Relaxed structures from a DFT study of these cases:
- an O vacancy near the interface of amorphous HfO2 on amorphous InGaZnO4
- an O vacancy with added H near the interface of amorphous HfO2 on amorphous InGaZnO4

They can include metastable forms and reference structures, such as a clean host or a free molecule. Learned potentials proposed many of the starting structures, and made any amorphous part.

A periodic cell (Ga20HHf40In20O159Zn20, charge +3), relaxed in r2SCAN:
260
Lattice="11 0 0 0 11 0 0 0 26.3517" pbc="T T T"
O 7.884 1.065 0.034
O 6.064 8.457 0.048
In 1.708 9.384 0.239
O 5.195 0.128 0.446
O 4.404 5.737 0.413
O 3.431 8.326 0.639
Ga 0.86 4.404 0.71
Zn 5.174 2.052 0.948
In 9.515 2.202 0.861
O 10.363 5.639 0.863
O 0.201 8.007 1.139
Zn 6.979 7.543 1.518
O 7.638 9.805 1.513
O 7.196 5.484 1.597
In 4.856 9.612 1.799
In 1.865 1.119 1.889
In 9.691 9.559 1.872
O 0.723 10.353 1.869
Zn 7.228 0.611 2.042
O 0.769 2.929 2.014
O 1.837 5.463 1.957
In 3.613 6.674 2.126
O 3.646 2.239 2.205
Ga 8.994 5.544 2.208
O 6.565 2.458 2.31
O 8.751 7.471 2.31
Ga 0.651 6.842 2.522
O 9.213 3.709 2.639
Zn 6.076 4.267 2.581
O 9.191 0.974 2.692
O 5.351 7.766 2.712
O 3.216 10.563 2.727
Zn 2.882 3.869 2.839
O 1.994 7.901 3.168
O 4.528 4.943 3.407
O 5.838 10.887 3.414
Ga 1.723 9.716 3.551
Zn 4.231 1.015 3.707
Zn 8.063 2.475 3.715
O 10.456 5.973 3.654
In 0.041 3.858 3.829
O 10.223 9.285 3.948
O 1.192 0.633 4.118
O 7.673 5.851 4.5
In 9.032 7.584 4.501
In 10.151 0.366 4.586
O 1.953 4.093 4.559
In 5.785 6.96 4.593
Ga 6.756 10.278 4.869
O 3.711 6.797 4.966
O 7.14 8.524 5.005
O 6.907 3.008 5.17
O 8.148 0.487 5.284
O 10.26 2.683 5.339
O 2.437 9.609 5.323
O 3.706 1.798 5.426
In 3.655 4.741 5.498
Ga 7.284 4.641 5.841
Ga 3.005 8.044 6.044
In 2.031 0.569 6.111
Zn 5.428 2.064 6.099
O 5.622 5.4 6.227
O 5.855 10.973 6.365
O 9.661 7.491 6.523
O 10.963 10.614 6.455
Zn 0.15 8.728 6.743
Ga 7.71 0.944 7.05
Ga 10.609 2.966 7.105
O 1.589 7.476 7.068
O 4.596 8.288 7.061
O 8.309 4.829 7.4
O 2.98 4.667 7.49
Ga 4.761 10.044 7.527
Zn 1.359 5.709 7.564
O 0.925 1.707 7.693
Zn 5.467 6.679 7.705
O 9.147 2.038 7.823
O 6.465 2.176 7.774
Ga 8.85 6.56 7.841
O 3.044 10.652 7.869
O 8.385 10.501 8.021
O 0.107 4.403 8.157
In 10.326 0.255 8.382
O 7.258 7.278 8.504
O 0.466 9.42 8.882
In 7.874 3.489 9.018
O 5.622 10.4 9.122
Zn 1.962 2.015 9.22
Ga 3.679 4.515 9.197
O 5.165 5.539 9.212
In 7.431 9.206 9.229
Zn 5.393 1.45 9.312
O 10.127 6.559 9.262
Ga 2.27 9.788 9.359
O 3.81 2.642 9.501
Ga 10.532 4.844 9.939
Ga 10.747 8.127 10.036
O 3.521 8.639 10.141
O 9.6 3.306 10.306
O 2.406 5.466 10.293
O 6.779 2.396 10.408
O 2.072 0.253 10.453
O 9.657 0.453 10.513
O 9.143 8.859 10.558
O 7.649 5.019 10.655
In 6.315 6.535 10.653
H 9.595 10.472 10.653
O 1.407 2.619 10.994
O 6.42 8.614 10.98
Ga 4.85 9.682 11.066
Ga 2.863 7.11 11.217
O 1.18 8.041 11.159
O 5.162 0.536 11.351
In 7.483 0.802 11.457
Zn 0.517 0.651 11.587
In 3.445 1.725 11.603
O 0.06 5.065 11.718
Ga 1.794 4.258 11.761
Zn 6.927 3.721 11.923
O 4.581 6.621 11.912
O 3.604 3.792 12.117
In 9.773 3.243 12.42
In 8.815 8.749 12.629
O 10.82 9.895 12.609
O 4.324 9.308 12.816
O 7.869 2.236 12.955
Ga 4.422 5.146 12.989
Ga 0.922 8.406 13.024
O 7.683 10.543 13.036
O 10.815 1.61 13.172
O 2.161 6.745 13.155
O 2.646 0.969 13.359
O 6.091 4.512 13.367
O 10.375 7.42 13.412
O 7.452 7.547 13.533
O 1.346 3.937 13.63
Zn 5.757 8.346 13.616
O 9.616 4.448 14.086
Hf 0.218 5.687 14.077
Zn 3.416 10.322 14.136
Zn 10.261 10.923 14.072
Hf 1.451 2.126 14.504
O 1.876 8.885 14.593
Hf 7.3 1.033 14.693
O 4.174 5.493 14.813
Zn 8.301 6.941 15.145
O 5.604 2.296 15.171
Hf 3.099 7.235 15.173
Hf 5.724 4.301 15.426
O 4.868 8.223 15.361
O 8.858 10.925 15.38
O 0.58 0.291 15.554
O 1.546 5.912 15.66
O 5.987 10.85 15.725
O 8.364 2.397 15.777
O 7.368 5.315 15.834
O 2.842 2.602 15.902
O 10.053 6.14 15.862
O 0.089 2.74 15.964
O 3.254 10.74 16.017
Hf 9.234 4.245 16.216
Hf 4.481 1.243 16.588
Hf 9.906 1.177 16.616
O 7.743 8.063 16.635
Hf 1.416 9.752 16.655
O 2.525 7.909 17.05
Hf 6.03 9.145 16.951
O 10.865 8.34 17.108
O 5.395 4.316 17.397
Hf 0.643 6.49 17.429
Hf 1.744 3.315 17.538
O 10.918 4.426 17.549
O 10.177 10.644 17.915
O 5.87 1.516 18.026
O 8.368 4.602 18.002
O 5.291 7.506 17.98
Hf 9.05 8.775 18.147
Hf 6.761 6.001 18.194
O 9.338 2.089 18.321
O 3.436 2.248 18.299
O 7.447 10.038 18.308
O 4.861 10.086 18.436
O 2.088 10.332 18.36
O 2.133 5.174 18.469
O 0.944 1.999 18.746
Hf 3.582 8.518 19.005
O 8.143 7.18 19.111
Hf 5.213 3.217 19.184
Hf 9.891 3.899 19.312
O 10.628 6.115 19.288
O 1.681 7.777 19.58
Hf 6.292 0.269 19.697
Hf 9.853 0.609 19.706
Hf 2.578 0.834 19.737
O 5.898 5.237 19.761
O 10.01 8.828 19.965
O 6.847 2.487 20.175
O 4.566 1.294 20.379
Hf 1.462 5.809 20.352
O 8.676 4.843 20.552
O 4.282 7.589 20.622
O 3.019 9.914 20.576
O 8.191 0.072 20.653
O 0.578 0.178 20.662
O 0.511 4.096 20.711
O 9.722 2.325 20.82
O 4.13 3.863 20.786
Hf 9.302 6.774 20.886
Hf 0.821 9.109 21.014
O 2.29 2.024 21.401
O 6.008 9.992 21.408
Hf 4.699 5.734 21.619
Hf 7.555 3.581 21.71
O 0.228 7.052 21.708
O 7.891 7.875 21.787
Hf 0.432 2.365 21.93
O 2.582 5.97 21.987
Hf 4.147 2.369 22.33
O 6.553 5.235 22.299
Hf 4.202 9.257 22.252
Hf 7.93 9.814 22.323
O 10.095 9.589 22.524
O 2.107 8.715 22.575
O 4.032 0.251 22.822
O 6.184 2.45 22.854
O 9.024 5.762 22.856
O 5.104 7.438 23.064
O 4.183 4.321 23.208
O 8.721 2.993 23.255
O 0.605 0.894 23.456
O 0.455 3.503 23.545
Hf 7.291 6.779 23.53
Hf 1.552 6.995 23.453
O 8.532 0.189 23.93
O 7.314 8.821 24.052
O 3.275 2.157 24.292
Hf 10.4 10.47 24.343
Hf 9.703 4.492 24.357
O 6.128 0.342 24.543
O 3.971 9.299 24.478
Hf 7.319 2.032 24.559
O 0.124 6.073 24.613
O 2.971 6.36 24.688
O 5.917 5.906 24.848
Hf 4.131 0.27 24.853
O 0.625 8.68 24.874
Hf 1.218 2.096 25.028
Hf 4.002 4.379 25.178
O 8.506 6.37 25.252
Hf 4.593 7.456 25.281
O 8.274 3.612 25.632
O 5.582 3.104 25.705
Hf 7.285 10.061 25.752
O 10.796 0.834 25.922
O 10.758 3.374 25.924
Hf 10.167 7.325 25.861
O 9.306 9.296 25.872
O 2.273 3.72 26.038
O 2.382 0.441 26.105
Zn 6.905 4.887 26.146

A periodic cell (Ga20HHf40In20O159Zn20, charge +3), relaxed in r2SCAN:
260
Lattice="11 0 0 0 11 0 0 0 26.3517" pbc="T T T"
O 7.882 1.08 0.042
O 6.06 8.458 0.039
In 1.698 9.383 0.25
O 5.201 0.119 0.441
O 4.393 5.737 0.408
O 3.424 8.328 0.636
Ga 0.831 4.413 0.695
Zn 5.18 2.04 0.947
In 9.526 2.188 0.882
O 10.329 5.627 0.85
O 0.189 7.997 1.15
Zn 6.974 7.536 1.499
O 7.627 9.805 1.514
O 7.186 5.478 1.585
In 4.856 9.611 1.803
In 1.854 1.118 1.886
O 1.816 5.47 1.939
In 9.679 9.553 1.889
O 0.711 10.35 1.872
O 0.729 2.913 1.982
Zn 7.229 0.599 2.077
In 3.597 6.676 2.12
O 3.635 2.239 2.184
Ga 8.977 5.533 2.214
O 8.735 7.462 2.31
O 6.538 2.426 2.352
Ga 0.642 6.846 2.542
O 9.186 3.692 2.631
Zn 6.079 4.246 2.554
O 9.186 0.955 2.71
O 5.345 7.755 2.685
O 3.212 10.576 2.703
Zn 2.873 3.876 2.788
O 1.987 7.909 3.173
O 4.528 4.926 3.371
O 5.826 10.86 3.436
O 10.444 5.958 3.649
Ga 1.734 9.731 3.551
Zn 4.242 1.028 3.698
Zn 8.065 2.453 3.751
In 0.021 3.832 3.811
O 10.201 9.262 3.958
O 1.183 0.623 4.122
O 1.937 4.076 4.5
O 7.678 5.794 4.468
In 5.781 6.898 4.538
In 9.01 7.562 4.505
In 10.143 0.337 4.612
O 3.708 6.766 4.92
Ga 6.73 10.232 4.895
O 7.105 8.471 5.002
O 6.922 2.938 5.23
O 8.137 0.419 5.306
O 10.217 2.654 5.306
O 2.501 9.633 5.293
O 3.715 1.813 5.416
In 3.644 4.698 5.451
Ga 7.28 4.601 5.828
Ga 2.989 8.028 5.976
In 2.054 0.556 6.115
Zn 5.411 2.018 6.168
O 5.611 5.361 6.168
O 5.852 10.915 6.413
O 9.589 7.478 6.537
O 10.975 10.588 6.468
Zn 0.099 8.699 6.76
O 1.535 7.433 6.917
O 4.541 8.252 7.048
Ga 7.697 0.881 7.074
Ga 10.582 2.918 7.076
O 2.895 4.629 7.399
O 8.254 4.811 7.41
Zn 1.283 5.684 7.428
O 0.931 1.704 7.644
Zn 5.453 6.671 7.61
Ga 4.782 9.974 7.591
O 9.121 2.01 7.803
O 6.428 2.082 7.841
Ga 8.81 6.526 7.859
O 3.076 10.636 7.889
O 8.4 10.454 8.041
O 0.063 4.389 8.088
In 10.345 0.215 8.41
O 7.209 7.244 8.562
O 0.474 9.324 8.85
In 7.86 3.424 9.012
Ga 3.592 4.486 9.099
O 5.087 5.486 9.054
Zn 1.946 2.012 9.186
O 10.125 6.547 9.229
O 5.677 10.18 9.2
In 7.516 9.16 9.303
Zn 5.404 1.388 9.429
Ga 2.241 9.794 9.355
O 3.786 2.66 9.458
Ga 10.569 4.842 9.884
Ga 10.708 8.119 10.056
O 2.354 5.472 10.217
O 3.483 8.66 10.188
O 9.598 3.35 10.307
O 2.004 0.279 10.399
O 9.889 0.485 10.417
O 6.89 2.223 10.445
In 6.207 6.379 10.512
O 7.535 4.896 10.624
O 9.072 8.681 10.648
O 1.389 2.685 10.958
O 6.346 8.478 11.085
Ga 4.778 9.731 11.101
O 4.916 0.568 11.19
Ga 2.83 7.093 11.156
O 1.15 8.017 11.174
In 8.126 0.863 11.338
Zn 0.467 0.661 11.527
In 3.335 1.778 11.579
Ga 1.792 4.318 11.73
O 0.063 5.127 11.683
O 4.529 6.56 11.79
Zn 6.869 3.57 11.909
H 6.67 8.294 12.003
O 3.573 3.827 12.135
In 9.853 3.371 12.423
In 8.992 8.895 12.721
O 10.925 9.932 12.659
O 8.023 2.271 12.937
O 4.445 9.409 12.9
O 7.673 10.617 12.919
Ga 4.437 5.177 12.974
Ga 1.006 8.418 13.039
O 10.861 1.678 13.156
O 2.194 6.792 13.181
O 6.09 4.473 13.328
O 2.637 1.031 13.394
O 10.434 7.487 13.49
O 1.339 4.016 13.617
O 7.439 7.879 13.586
Zn 5.974 9.092 14.042
Zn 10.434 0 14.109
O 9.643 4.54 14.104
Hf 0.259 5.758 14.137
Zn 3.388 10.401 14.132
Hf 1.462 2.221 14.492
Hf 7.371 1.081 14.607
O 1.943 8.937 14.618
O 4.231 5.53 14.802
Zn 8.271 7.01 15.12
O 5.656 2.281 15.15
Hf 3.173 7.276 15.189
O 8.938 10.986 15.305
Hf 5.769 4.316 15.396
O 4.89 8.261 15.472
O 6.12 10.7 15.52
O 0.66 0.362 15.608
O 1.595 5.949 15.699
O 8.387 2.439 15.766
O 7.394 5.361 15.79
O 2.867 2.692 15.897
O 10.078 6.198 15.903
O 0.098 2.795 15.961
O 3.339 10.791 16.044
Hf 9.259 4.293 16.208
Hf 9.926 1.22 16.617
Hf 4.454 1.351 16.571
O 7.749 8.074 16.673
Hf 1.454 9.776 16.668
Hf 6.046 9.172 17.031
O 2.554 7.939 17.074
O 10.903 8.389 17.121
O 5.427 4.292 17.367
Hf 1.751 3.366 17.547
Hf 0.67 6.534 17.455
O 10.933 4.461 17.564
O 10.178 10.675 17.905
O 5.853 1.484 17.998
O 8.375 4.63 17.986
O 5.311 7.511 18.016
Hf 6.779 6.023 18.201
Hf 9.076 8.794 18.154
O 9.34 2.111 18.322
O 3.447 2.281 18.286
O 7.489 10.08 18.331
O 2.122 10.361 18.364
O 2.147 5.203 18.496
O 4.896 10.062 18.524
O 0.961 2.03 18.737
Hf 3.58 8.523 19.028
O 8.147 7.203 19.127
Hf 5.223 3.229 19.179
Hf 9.89 3.918 19.31
O 10.624 6.144 19.297
O 1.667 7.797 19.587
Hf 6.29 0.279 19.725
Hf 9.834 0.618 19.706
Hf 2.576 0.856 19.743
O 5.897 5.238 19.747
O 10.01 8.868 19.972
O 6.851 2.49 20.159
O 4.562 1.311 20.376
Hf 1.453 5.829 20.372
O 8.665 4.856 20.543
O 4.269 7.591 20.641
O 2.999 9.93 20.594
O 8.186 0.098 20.685
O 0.569 0.203 20.655
O 0.502 4.113 20.712
O 9.717 2.34 20.812
O 4.14 3.87 20.783
Hf 9.297 6.781 20.897
Hf 0.815 9.134 21.036
O 2.285 2.043 21.407
O 6.005 10.004 21.424
Hf 4.693 5.736 21.627
Hf 7.556 3.585 21.707
O 0.22 7.07 21.719
O 7.89 7.888 21.794
Hf 0.422 2.375 21.932
O 2.575 5.977 22.002
Hf 4.144 2.38 22.335
O 6.55 5.241 22.293
Hf 4.194 9.267 22.266
Hf 7.929 9.824 22.337
O 10.1 9.6 22.531
O 2.102 8.725 22.591
O 4.027 0.265 22.826
O 6.186 2.459 22.847
O 9.015 5.764 22.85
O 5.102 7.446 23.069
O 8.727 2.991 23.243
O 4.178 4.327 23.209
O 0.596 0.903 23.456
O 0.455 3.514 23.542
Hf 7.282 6.789 23.532
Hf 1.54 7.005 23.468
O 8.533 0.196 23.942
O 7.31 8.831 24.057
O 3.273 2.17 24.298
Hf 9.695 4.497 24.355
Hf 10.398 10.473 24.358
O 6.125 0.354 24.542
O 3.972 9.308 24.477
Hf 7.324 2.037 24.558
O 0.112 6.077 24.621
O 2.962 6.365 24.691
O 5.904 5.909 24.843
Hf 4.128 0.279 24.859
O 0.618 8.68 24.884
Hf 1.212 2.101 25.028
Hf 3.991 4.38 25.182
O 8.491 6.385 25.245
Hf 4.585 7.46 25.282
O 8.256 3.627 25.609
O 5.572 3.107 25.711
Hf 7.277 10.072 25.759
O 10.799 0.83 25.929
O 10.737 3.367 25.909
Hf 10.152 7.327 25.871
O 9.299 9.302 25.881
O 2.254 3.732 26.035
O 2.378 0.441 26.101
Zn 6.89 4.889 26.135

A periodic cell (Ga20HHf40In20O159Zn20, charge +3), relaxed in HSE06:
260
Lattice="11 0 0 0 11 0 0 0 26.3517" pbc="T T T"
O 7.91 1.084 0.029
O 6.069 8.474 0.034
In 1.707 9.392 0.233
O 5.212 0.129 0.439
O 4.39 5.747 0.383
O 3.425 8.334 0.608
Ga 0.858 4.379 0.706
O 10.388 5.631 0.835
In 9.56 2.148 0.871
Zn 5.189 2.043 0.958
O 0.195 7.999 1.132
Zn 6.974 7.497 1.472
O 7.69 9.8 1.48
O 7.201 5.446 1.558
In 4.871 9.592 1.758
In 1.879 1.093 1.887
In 9.71 9.516 1.87
O 0.735 10.335 1.865
Zn 7.255 0.593 2.042
O 0.782 2.898 2.005
O 1.84 5.438 1.96
Ga 9.002 5.508 2.148
In 3.598 6.675 2.072
O 3.642 2.222 2.208
O 8.74 7.421 2.283
O 6.55 2.422 2.368
Ga 0.65 6.826 2.505
O 9.233 3.688 2.598
Zn 6.105 4.248 2.587
O 9.211 0.963 2.704
O 5.34 7.739 2.66
O 3.236 10.543 2.683
Zn 2.914 3.862 2.847
O 2.004 7.879 3.134
O 4.554 4.956 3.406
O 5.85 10.824 3.379
Ga 1.792 9.69 3.543
O 10.462 5.943 3.624
Zn 4.257 0.979 3.685
Zn 8.108 2.456 3.724
In 0.062 3.85 3.798
O 10.173 9.226 3.932
O 1.205 0.551 4.125
O 7.651 5.769 4.457
In 5.768 6.872 4.511
In 9 7.519 4.463
In 10.167 0.286 4.58
O 1.972 4.062 4.566
Ga 6.75 10.178 4.819
O 3.733 6.803 4.975
O 7.103 8.423 4.955
O 8.157 0.356 5.25
O 6.964 2.931 5.225
O 10.269 2.66 5.271
O 2.534 9.58 5.3
O 3.743 1.706 5.424
In 3.634 4.777 5.503
Ga 7.274 4.599 5.824
In 2.071 0.494 6.107
Zn 5.46 1.97 6.096
Ga 3.018 8.019 6.083
O 5.619 5.353 6.21
O 5.885 10.841 6.35
O 9.585 7.433 6.485
O 10.975 10.552 6.453
Zn 0.09 8.659 6.725
Ga 7.696 0.731 7.014
Ga 10.653 2.869 7.031
O 1.534 7.415 6.959
O 4.55 8.198 7.185
O 8.239 4.803 7.427
O 3.05 4.778 7.514
O 0.964 1.657 7.615
Zn 1.346 5.677 7.565
Ga 4.795 9.966 7.571
O 9.173 1.926 7.705
Zn 5.498 6.587 7.716
O 6.476 1.977 7.793
Ga 8.817 6.539 7.843
O 3.08 10.603 7.873
O 8.431 10.363 8.002
O 0.112 4.315 8.117
In 10.342 0.162 8.401
O 7.249 7.231 8.591
In 7.905 3.228 8.805
O 0.494 9.348 8.866
O 5.688 10.345 9.125
Zn 1.937 2.05 9.165
Ga 3.713 4.522 9.226
O 10.18 6.556 9.17
O 5.326 5.382 9.268
In 7.466 9.182 9.31
Zn 5.382 1.42 9.434
Ga 2.265 9.809 9.368
O 3.782 2.669 9.466
Ga 10.534 4.854 9.856
Ga 10.731 8.122 10.046
O 3.495 8.685 10.206
O 9.287 3.622 10.316
O 2.441 5.527 10.267
O 1.96 0.297 10.398
O 9.757 0.646 10.359
O 6.844 2.431 10.42
O 9.102 8.704 10.575
In 6.199 6.627 10.657
O 1.324 2.72 10.895
O 6.385 8.647 11.034
Ga 4.847 9.753 11.091
O 4.945 0.602 11.231
Ga 2.832 7.152 11.241
O 1.147 8.047 11.197
In 7.989 0.922 11.348
Zn 0.359 0.591 11.491
In 3.284 1.743 11.571
O 0.049 5.089 11.634
O 7.665 5.505 11.552
Ga 1.772 4.312 11.709
Zn 6.895 3.657 11.95
O 4.519 6.609 11.939
O 3.537 3.804 12.093
In 9.848 3.361 12.417
H 7.734 5.932 12.425
In 8.81 8.826 12.609
O 10.774 9.904 12.626
O 4.364 9.368 12.848
O 7.993 2.301 12.927
O 7.685 10.647 12.924
Ga 4.357 5.124 13.008
Ga 0.888 8.433 13.046
O 10.824 1.657 13.113
O 2.132 6.762 13.187
O 2.608 1.008 13.374
O 5.966 4.376 13.385
O 10.362 7.446 13.456
O 1.3 3.979 13.595
O 7.493 7.612 13.568
Zn 5.788 8.411 13.647
O 9.626 4.532 14.087
Hf 0.245 5.746 14.123
Zn 3.401 10.375 14.124
Zn 10.287 10.993 14.062
Hf 1.423 2.171 14.493
Hf 7.289 1.058 14.631
O 1.874 8.914 14.591
O 4.176 5.524 14.826
O 5.604 2.304 15.198
Zn 8.343 6.986 15.179
Hf 3.111 7.271 15.178
O 8.839 10.965 15.326
Hf 5.722 4.317 15.44
O 4.882 8.236 15.377
O 0.564 0.327 15.563
O 8.347 2.422 15.748
O 1.571 5.943 15.689
O 6.003 10.866 15.706
O 7.378 5.326 15.782
O 2.815 2.625 15.902
O 0.049 2.764 15.945
O 10.08 6.166 15.9
O 3.254 10.765 16.016
Hf 9.234 4.264 16.199
Hf 9.869 1.2 16.595
Hf 4.489 1.254 16.594
Hf 1.431 9.78 16.648
O 7.752 8.096 16.651
O 2.535 7.949 17.049
Hf 6.033 9.17 16.957
O 10.877 8.373 17.125
O 5.415 4.345 17.416
Hf 0.651 6.519 17.446
Hf 1.745 3.334 17.544
O 10.931 4.441 17.545
O 10.125 10.675 17.906
O 5.87 1.53 18.035
O 8.374 4.643 17.978
O 5.303 7.532 17.992
Hf 6.757 6.02 18.22
Hf 9.05 8.799 18.157
O 9.344 2.128 18.3
O 3.442 2.268 18.292
O 7.433 10.048 18.319
O 4.853 10.11 18.425
O 2.08 10.354 18.361
O 2.135 5.188 18.476
O 0.953 2.015 18.751
Hf 3.583 8.54 19.007
O 8.146 7.202 19.12
Hf 5.216 3.228 19.191
Hf 9.895 3.929 19.297
O 10.634 6.123 19.289
O 1.684 7.784 19.57
Hf 6.296 0.284 19.697
Hf 9.86 0.651 19.691
Hf 2.577 0.853 19.735
O 5.893 5.255 19.777
O 10.019 8.827 19.967
O 6.846 2.506 20.185
O 4.566 1.311 20.375
Hf 1.464 5.821 20.352
O 8.668 4.864 20.528
O 8.207 0.088 20.641
O 4.279 7.611 20.625
O 3.019 9.931 20.569
O 0.575 0.193 20.653
O 0.509 4.115 20.711
O 9.735 2.354 20.796
O 4.141 3.872 20.791
Hf 9.308 6.786 20.876
Hf 0.822 9.123 21.006
O 2.295 2.035 21.405
O 6.023 10.005 21.4
Hf 4.701 5.747 21.625
Hf 7.563 3.61 21.709
O 0.237 7.065 21.7
O 7.91 7.883 21.793
Hf 0.435 2.383 21.923
O 2.587 5.98 21.98
Hf 4.209 9.268 22.241
Hf 4.159 2.377 22.325
O 6.553 5.255 22.303
Hf 7.941 9.822 22.31
O 10.106 9.595 22.518
O 2.112 8.728 22.562
O 4.053 0.265 22.819
O 9.018 5.744 22.838
O 6.203 2.476 22.862
O 5.108 7.451 23.055
O 8.755 2.982 23.216
O 4.186 4.325 23.203
O 0.603 0.906 23.448
Hf 1.56 7.009 23.438
O 0.468 3.503 23.549
Hf 7.303 6.789 23.527
O 8.545 0.195 23.924
O 7.319 8.838 24.037
O 3.285 2.161 24.292
Hf 9.712 4.493 24.337
Hf 10.415 10.467 24.333
O 6.146 0.359 24.546
Hf 7.362 2.026 24.529
O 3.989 9.312 24.455
O 0.132 6.08 24.584
O 2.978 6.372 24.669
Hf 4.15 0.278 24.847
O 5.928 5.937 24.843
O 0.646 8.686 24.872
Hf 1.225 2.092 25.019
Hf 3.985 4.385 25.166
O 8.529 6.391 25.228
Hf 4.597 7.469 25.256
O 8.26 3.63 25.559
O 5.561 3.136 25.737
Hf 7.31 10.068 25.738
Hf 10.184 7.327 25.836
O 9.325 9.289 25.835
O 10.821 0.813 25.917
O 10.744 3.348 25.924
O 2.259 3.724 26.02
O 2.396 0.436 26.099
Zn 6.861 4.837 26.117
